Relaxed structures from a DFT study of As on B's site in Al7BN8 (Cm)

They can include metastable forms and reference structures, such as a clean host or a free molecule. Learned potentials proposed many of the starting structures, and made any amorphous part.

A periodic cell (Al42AsB5N48, charge -3, net moment 1 μB), relaxed in DD-RSH-CAM:
96
Lattice="9.7657 0 0.0055 4.8829 -9.1373 0.0027 -0.0177 0 -10.5579" pbc="T T T"
Al 5.004 -6.06 -10.536
Al 9.7 -6.118 -10.507
N 12.896 -6.076 -10.516
N 8.013 -3.062 -10.519
Al 9.888 -3.078 -10.532
Al 4.816 -3.019 -10.509
Al 7.38 -7.618 -9.66
N 10.456 -7.621 -9.696
Al 12.283 -7.593 -9.676
Al 2.499 -1.519 -9.657
N 5.575 -1.516 -9.699
Al 7.401 -1.545 -9.679
N 5.466 -7.616 -9.644
Al 2.488 -4.585 -9.601
Al 7.37 -4.551 -9.599
N 10.361 -4.61 -9.609
N 5.478 -4.527 -9.612
N 10.349 -1.521 -9.641
N 3.396 -2.249 -8.25
N 8.274 -6.896 -8.248
Al 4.828 -7.545 -7.886
Al 9.924 -7.532 -7.908
Al 5.042 -1.608 -7.911
Al 9.713 -1.591 -7.884
N 12.705 -7.503 -7.797
Al 9.782 -4.611 -7.843
Al 4.897 -4.525 -7.848
N 7.823 -1.634 -7.801
N 3.007 -4.855 -7.741
N 7.891 -4.284 -7.736
As 7.114 -9.132 -7.246
N 5.186 -9.136 -7.023
N 5.533 -6.08 -7.011
N 10.636 -6.073 -6.957
B 12.211 -6.104 -6.993
Al 7.386 -5.97 -7.005
Al 2.505 -3.17 -7.008
N 5.755 -3.068 -6.961
N 10.417 -3.057 -7.008
B 7.329 -3.035 -6.994
N 5.404 -0.002 -6.963
Al 7.324 -0.001 -6.949
N 12.79 -6.109 -5.365
N 7.908 -3.028 -5.367
Al 4.903 -6.093 -5.281
N 8.012 -6.087 -5.252
N 3.13 -3.051 -5.255
Al 9.786 -3.044 -5.277
Al 9.899 -6.089 -5.245
Al 5.017 -3.049 -5.249
Al 0.032 0 -5.214
N 7.929 -0.001 -5.197
Al 4.896 -0.001 -5.116
N 5.491 -7.597 -4.351
Al 2.51 -4.563 -4.364
N 5.51 -4.598 -4.351
Al 7.393 -4.574 -4.361
N 10.443 -7.571 -4.322
Al 12.275 -7.619 -4.319
N 10.393 -4.54 -4.347
N 5.561 -1.568 -4.325
Al 7.392 -1.519 -4.321
N 10.376 -1.541 -4.348
N 3.297 0 -4.269
Al 7.384 -7.537 -4.243
Al 2.502 -1.601 -4.244
Al 4.977 -7.613 -2.558
Al 9.791 -7.597 -2.584
Al 9.831 -4.589 -2.566
Al 4.949 -4.549 -2.569
Al 4.908 -1.542 -2.587
Al 9.86 -1.525 -2.555
N 12.827 -7.754 -2.483
N 7.924 -4.624 -2.541
N 3.042 -4.515 -2.545
N 7.945 -1.385 -2.486
N 7.885 -7.308 -2.423
N 3.002 -1.831 -2.425
Al 2.574 0 -1.828
N 5.717 -0.001 -1.763
N 5.678 -6.064 -1.731
B 7.355 -6.054 -1.684
N 10.416 -6.096 -1.685
Al 12.257 -6.104 -1.676
B 2.471 -3.083 -1.685
N 10.562 -3.075 -1.727
N 5.534 -3.042 -1.688
Al 7.374 -3.034 -1.679
N 0.715 0 -1.741
B 7.369 0 -1.727
N 7.825 -6.026 -0.194
N 2.941 -3.11 -0.196
N 7.932 0 -0.143
Al 0.057 0 -0.013
N 3.159 -0.001 -0.038
Al 5.037 -0.001 -0.008

A periodic cell (Al42AsB5N48, charge -4), relaxed in DD-RSH-CAM:
96
Lattice="9.7657 0 0.0055 4.8829 -9.1373 0.0027 -0.0177 0 -10.5579" pbc="T T T"
Al 5.013 -6.059 -10.531
Al 9.68 -6.121 -10.47
N 12.903 -6.069 -10.505
N 8.02 -3.07 -10.508
Al 9.896 -3.08 -10.528
Al 4.799 -3.018 -10.475
Al 7.401 -7.591 -9.674
N 10.476 -7.635 -9.7
Al 12.296 -7.591 -9.668
Al 2.518 -1.549 -9.675
N 5.592 -1.504 -9.703
Al 7.412 -1.547 -9.671
N 5.49 -7.618 -9.636
Al 2.501 -4.561 -9.579
Al 7.385 -4.577 -9.575
N 10.373 -4.604 -9.606
N 5.49 -4.534 -9.61
N 10.372 -1.52 -9.633
N 8.358 -6.717 -8.38
N 3.472 -2.415 -8.375
Al 4.851 -7.549 -7.873
Al 9.91 -7.526 -7.921
Al 9.751 -4.645 -7.85
Al 4.87 -4.493 -7.855
Al 5.026 -1.612 -7.923
Al 9.733 -1.591 -7.87
N 12.71 -7.506 -7.794
N 7.826 -1.631 -7.799
N 2.991 -4.866 -7.718
N 7.874 -4.272 -7.711
As 7.1 -9.129 -7.032
N 5.524 -6.059 -7.017
N 10.636 -6.089 -6.95
B 12.208 -6.108 -6.991
Al 7.383 -6.025 -7.026
Al 2.5 -3.117 -7.028
N 5.752 -3.051 -6.953
N 10.406 -3.079 -7.013
B 7.324 -3.031 -6.991
N 0.252 -0.002 -7.021
N 5.375 -0.001 -6.96
Al 7.326 0 -6.948
N 12.79 -6.113 -5.354
N 7.907 -3.021 -5.356
Al 4.9 -6.091 -5.286
N 8.017 -6.081 -5.263
N 3.135 -3.055 -5.266
Al 9.782 -3.048 -5.282
Al 9.9 -6.088 -5.245
Al 5.018 -3.05 -5.248
Al 0.02 -0.001 -5.218
N 7.91 -0.001 -5.185
Al 4.909 0 -5.092
N 5.478 -7.596 -4.35
Al 2.509 -4.561 -4.372
Al 7.391 -4.575 -4.37
Al 7.378 -7.559 -4.298
N 10.449 -7.563 -4.316
Al 12.277 -7.615 -4.306
N 5.509 -4.598 -4.35
N 10.391 -4.541 -4.345
Al 2.494 -1.58 -4.299
N 5.565 -1.575 -4.319
Al 7.393 -1.522 -4.309
N 10.361 -1.541 -4.348
N 3.355 -0.001 -4.13
Al 4.98 -7.61 -2.556
Al 9.766 -7.597 -2.587
N 7.913 -4.61 -2.552
Al 9.821 -4.597 -2.562
N 3.032 -4.529 -2.554
Al 4.938 -4.542 -2.566
Al 4.883 -1.541 -2.591
Al 9.864 -1.529 -2.553
N 12.827 -7.757 -2.471
N 2.981 -1.856 -2.451
N 7.946 -1.383 -2.474
N 7.863 -7.281 -2.449
Al 2.588 0.001 -1.882
N 5.717 -0.001 -1.766
N 5.662 -6.056 -1.735
N 10.404 -6.102 -1.671
Al 12.247 -6.106 -1.662
B 7.346 -6.041 -1.706
B 2.462 -3.096 -1.708
N 10.546 -3.082 -1.731
N 5.522 -3.036 -1.675
Al 7.364 -3.033 -1.666
N 0.723 0 -1.746
B 7.374 0 -1.724
N 7.814 -6.018 -0.237
N 2.931 -3.12 -0.238
N 7.953 -0.001 -0.136
Al 0.08 0 -0.011
N 3.159 -0.002 -0.042
Al 5.044 -0.001 -0.015
